Relaxed surfaces of TaMo2Si6 (I4/mmm)

Miller indices refer to the conventional cell with roughly a = 3.2 Å, c = 23.8 Å. A slab's termination, or an adsorbate's site, needn't be the most stable one. Unless it was free, the lattice is the bulk crystal's, which may come from another functional.

A (110) slab (10 Mo, 30 Si and 5 Ta atoms), relaxed in r2SCAN:
45
Lattice="4.5545 0 0 -2.2772 11.911 0 0 0 24.0089" pbc="T T F"
Ta 0 0 7.442
Si 2.276 1.37 7.383
Si 0.001 10.541 7.383
Si 0.001 2.744 7.506
Si 0 5.271 7.508
Si 2.277 6.64 7.508
Si 2.276 9.167 7.506
Mo 2.277 4.023 7.567
Mo 0 7.888 7.567
Ta 2.277 0 9.691
Si 0 1.35 9.692
Si 2.277 2.703 9.703
Si 2.277 5.287 9.736
Si 0 6.624 9.736
Si 0 9.208 9.703
Si 2.277 10.561 9.692
Mo 0 4.006 9.768
Mo 2.277 7.905 9.768
Ta 0 0 12.004
Si 2.277 1.364 12.004
Si 0 2.684 12.004
Mo 2.277 3.993 12.004
Si 0 5.3 12.004
Si 2.277 6.611 12.004
Mo 0 7.918 12.004
Si 2.277 9.227 12.004
Si 0 10.546 12.004
Mo 0 4.006 14.241
Mo 2.277 7.905 14.241
Ta 2.277 0 14.318
Si 0 1.35 14.317
Si 2.277 2.703 14.306
Si 2.277 5.287 14.273
Si 0 6.624 14.273
Si 0 9.208 14.306
Si 2.277 10.561 14.317
Mo 2.277 4.023 16.442
Mo 0 7.888 16.442
Si 0.001 2.744 16.503
Si 0 5.271 16.5
Si 2.277 6.64 16.5
Si 2.276 9.167 16.503
Ta 0 0 16.567
Si 2.276 1.37 16.626
Si 0.001 10.541 16.626

A (001) slab (2 Mo, 6 Si and 1 Ta atoms), relaxed in r2SCAN:
9
Lattice="3.2205 0 0 0 3.2205 0 0 0 25.4778" pbc="T T F"
Si 0 0 7.568
Mo 1.61 1.61 8.761
Si 0 0 10.056
Si 1.61 1.61 11.356
Ta 0 0 12.739
Si 1.61 1.61 14.122
Si 0 0 15.421
Mo 1.61 1.61 16.717
Si 0 0 17.91

A (103) slab (8 Mo, 24 Si and 4 Ta atoms), relaxed in r2SCAN:
36
Lattice="3.2205 0 0 -1.6102 12.8533 0 0 0 25.8846" pbc="T T F"
Si 1.61 6.603 7.6
Si 0 11.102 7.626
Si 0 2.41 7.671
Ta 1.61 9.179 8.438
Mo 0 4.861 8.544
Mo 1.61 0.647 8.566
Si 0 7.347 9.374
Si 1.61 11.728 9.44
Si 1.61 3.107 9.466
Si 0 1.275 10.446
Si 1.61 5.514 10.418
Si 0 9.907 10.441
Ta 1.61 8.017 11.43
Mo 0 3.702 11.471
Mo 0 12.318 11.466
Si 1.61 1.9 12.448
Si 0 6.134 12.431
Si 1.61 10.511 12.457
Si 0 0.06 13.437
Si 1.61 4.302 13.428
Si 0 8.679 13.454
Mo 0 2.495 14.418
Mo 0 11.111 14.414
Ta 1.61 6.796 14.454
Si 1.61 0.685 15.439
Si 0 4.906 15.443
Si 1.61 9.299 15.466
Si 1.61 3.085 16.445
Si 1.61 11.706 16.419
Si 0 7.466 16.51
Mo 0 1.313 17.319
Mo 0 9.952 17.34
Ta 1.61 5.634 17.447
Si 0 12.404 18.214
Si 0 3.712 18.259
Si 1.61 8.211 18.284

A (107) slab (10 Mo, 30 Si and 5 Ta atoms), relaxed in r2SCAN:
45
Lattice="3.2205 0 0 -1.6102 16.3989 0 0 0 26.3425" pbc="T T F"
Si 0 3.75 7.614
Mo 1.61 1.813 7.873
Si 1.61 16.209 8.024
Si 0 14.131 8.31
Ta 1.61 12.068 8.485
Si 0 10.014 8.697
Si 1.61 7.668 9.045
Mo 0 5.708 9.327
Si 1.61 3.711 9.543
Si 0 1.666 9.811
Mo 0 15.982 10.083
Si 1.61 13.951 10.32
Si 0 11.883 10.555
Ta 1.61 9.756 10.738
Si 0 7.651 11.05
Si 1.61 5.592 11.318
Mo 0 3.525 11.657
Si 1.61 1.499 11.897
Si 1.61 15.81 12.139
Mo 0 13.768 12.398
Si 1.61 11.701 12.654
Si 0 9.644 12.891
Ta 1.61 7.544 13.171
Si 0 5.445 13.452
Si 1.61 3.388 13.689
Mo 0 1.321 13.944
Si 0 15.677 14.203
Si 1.61 13.59 14.446
Mo 0 11.563 14.685
Si 1.61 9.497 15.024
Si 0 7.438 15.293
Ta 1.61 5.333 15.604
Si 0 3.206 15.787
Si 1.61 1.138 16.023
Mo 1.61 15.506 16.259
Si 0 13.423 16.531
Si 1.61 11.378 16.8
Mo 0 9.381 17.015
Si 1.61 7.421 17.298
Si 0 5.075 17.646
Ta 1.61 3.021 17.857
Si 0 0.958 18.033
Si 0 15.279 18.318
Mo 1.61 13.276 18.469
Si 0 11.339 18.729

A (105) slab (8 Mo, 24 Si and 4 Ta atoms), relaxed in r2SCAN:
36
Lattice="3.2205 0 0 -1.6102 14.3769 0 0 0 25.9313" pbc="T T F"
Si 1.61 2.978 7.553
Mo 0 1.111 8.172
Si 0 7.392 8.504
Si 0 13.543 8.701
Ta 1.61 5.332 8.916
Si 1.61 11.482 9.407
Si 0 3.318 9.452
Mo 0 9.559 9.92
Si 1.61 1.319 10.119
Si 1.61 7.621 10.406
Mo 1.61 13.685 10.75
Si 0 5.619 11.016
Si 0 11.744 11.376
Ta 1.61 3.56 11.614
Si 1.61 9.746 11.909
Si 0 1.515 12.209
Mo 0 7.77 12.515
Si 0 13.886 12.821
Si 1.61 5.799 13.11
Mo 1.61 11.915 13.416
Si 0 3.793 13.722
Si 0 9.939 14.022
Ta 1.61 1.748 14.318
Si 1.61 7.941 14.555
Si 1.61 14.066 14.915
Mo 0 6 15.182
Si 0 12.064 15.525
Si 1.61 3.988 15.812
Mo 1.61 10.126 16.012
Si 0 1.99 16.48
Si 0 8.203 16.524
Ta 0 14.353 17.016
Si 1.61 6.142 17.231
Si 1.61 12.293 17.428
Mo 0 4.197 17.759
Si 1.61 2.33 18.379

A (109) slab (12 Mo, 36 Si and 6 Ta atoms), relaxed in r2SCAN:
54
Lattice="3.2205 0 0 -1.6102 18.7589 0 0 0 25.2103" pbc="T T F"
Si 1.609 15.687 7.423
Si 1.609 3.141 7.547
Si 0 9.283 7.525
Si 0.001 13.26 7.473
Ta 0 17.744 7.486
Si 0.001 1.055 7.572
Si 1.61 7.105 7.638
Mo 1.611 11.312 7.571
Mo 0 5.157 7.66
Ta 0.001 15.139 9.408
Si 1.61 0.605 9.547
Mo 1.61 8.819 9.549
Si 0 10.917 9.501
Si 1.611 12.987 9.458
Si 1.61 17.283 9.507
Mo -0.001 2.654 9.575
Si 1.61 4.736 9.568
Si 0 6.777 9.602
Si 1.61 14.761 11.536
Mo 0 0.151 11.584
Si 1.61 2.212 11.588
Si 0 4.304 11.623
Mo 1.61 6.354 11.638
Si 0 8.427 11.589
Si 1.61 10.52 11.565
Ta 0 12.639 11.569
Si 0 16.831 11.565
Si 0 1.817 13.622
Mo 1.61 3.877 13.626
Si 0 5.956 13.645
Ta 0 10.148 13.642
Si 1.611 12.268 13.645
Si 0 14.36 13.621
Mo 1.611 16.433 13.573
Si 0 18.483 13.587
Si 1.61 8.026 13.674
Mo 1.611 1.375 15.635
Si 0 16.011 15.608
Si 1.611 18.052 15.642
Si 0 3.424 15.664
Si 1.611 5.504 15.704
Si 0 11.871 15.71
Mo 1.611 13.969 15.661
Ta -0.001 7.648 15.803
Si 1.61 9.801 15.752
Si 1.61 2.974 17.638
Mo 1.61 11.475 17.64
Si 1.611 15.682 17.573
Mo 0 17.63 17.55
Si 0.001 0.888 17.663
Ta 0 5.044 17.724
Si -0.001 9.527 17.737
Si 0 13.505 17.685
Si 1.611 7.101 17.787

A (112) slab (20 Mo, 60 Si and 10 Ta atoms), relaxed in r2SCAN:
90
Lattice="4.5545 0 0 0 24.2534 0 0 0 26.0836" pbc="T T F"
Ta 0 0.168 7.614
Si 2.277 1.443 7.565
Si 2.277 13.502 7.932
Si 0 14.874 8.038
Si 0 2.736 8.067
Mo 2.277 3.969 8.314
Mo 2.277 16.012 8.343
Si 0 5.212 8.491
Si 0 17.282 8.503
Si 2.277 6.545 8.754
Si 2.277 18.603 8.758
Mo 0 7.748 9.077
Mo 0 19.817 9.067
Si 2.277 21.07 9.197
Si 0 22.39 9.192
Si 2.277 9.022 9.269
Si 0 10.33 9.417
Ta 2.277 23.877 9.514
Ta 2.277 11.683 9.703
Si 0 12.992 9.734
Si 0 1.004 9.955
Si 2.277 2.268 10.14
Si 2.277 14.334 10.256
Mo 0 3.53 10.485
Mo 0 15.621 10.494
Si 2.277 4.793 10.69
Si 2.277 16.877 10.7
Si 0 6.1 10.956
Si 0 18.181 10.951
Mo 2.277 7.344 11.234
Mo 2.277 19.442 11.201
Si 0 8.635 11.432
Si 0 20.739 11.388
Si 2.277 22.062 11.595
Si 2.277 9.953 11.711
Ta 0 23.388 11.809
Ta 0 11.264 11.948
Si 2.277 0.476 12.112
Si 2.277 12.585 12.177
Si 0 1.784 12.414
Si 0 13.885 12.431
Mo 2.277 3.068 12.654
Mo 2.277 15.19 12.694
Si 0 4.352 12.925
Si 0 16.473 12.922
Si 2.277 5.636 13.159
Si 2.277 17.769 13.161
Mo 0 6.921 13.43
Mo 0 19.052 13.39
Si 2.277 8.205 13.669
Si 2.277 20.357 13.652
Si 0 21.657 13.906
Si 0 9.512 13.972
Ta 2.277 22.978 14.136
Ta 2.277 10.854 14.275
Si 0 0.036 14.372
Si 0 12.18 14.489
Si 2.277 1.353 14.652
Si 2.277 13.503 14.696
Mo 0 2.644 14.85
Mo 0 14.8 14.883
Si 2.277 3.888 15.128
Si 2.277 16.061 15.133
Si 0 5.196 15.394
Si 0 17.365 15.383
Mo 2.277 6.458 15.598
Mo 2.277 18.621 15.59
Si 0 19.908 15.828
Si 0 7.72 15.943
Si 2.277 8.985 16.129
Si 2.277 21.25 16.349
Ta 0 22.559 16.38
Ta 0 10.365 16.569
Si 2.277 23.912 16.667
Si 0 0.967 16.814
Si 2.277 11.852 16.891
Si 0 13.172 16.887
Mo 2.277 2.24 17.006
Mo 2.277 14.425 17.017
Si 0 3.443 17.33
Si 0 15.639 17.326
Si 2.277 4.776 17.592
Si 2.277 16.959 17.58
Mo 0 18.23 17.74
Mo 0 6.02 17.769
Si 2.277 7.253 18.017
Si 2.277 19.368 18.046
Si 0 20.74 18.152
Si 0 8.545 18.519
Ta 2.277 9.821 18.47
